Relaxed surfaces of AlHfPtLi (P63mc)

Miller indices refer to the conventional cell with roughly a = 4.4 Å, c = 7.8 Å. A slab's termination, or an adsorbate's site, needn't be the most stable one. Unless it was free, the lattice is the bulk crystal's, which may come from another functional.

A (0001) slab (4 Al, 4 Hf, 4 Li and 4 Pt atoms), relaxed in r2SCAN with the first 6 atoms held:
16
Lattice="4.3683 0 0 -2.1842 3.7831 0 0 0 29.7477" pbc="T T F"
Al 0 0 12.551
Pt 2.184 1.261 12.932
Hf 0 2.522 14.195
Li 2.184 1.261 15.553
Al 0 0 16.578
Pt 0 2.522 16.958
Li 2.184 1.261 7.291
Al 0 0 8.649
Pt 0 2.522 8.988
Hf 2.184 1.261 10.132
Li 0 2.522 11.526
Hf 2.184 1.261 18.236
Li 0 2.522 19.522
Al 0 0 20.414
Pt 2.184 1.261 21.093
Hf 0 2.522 22.124
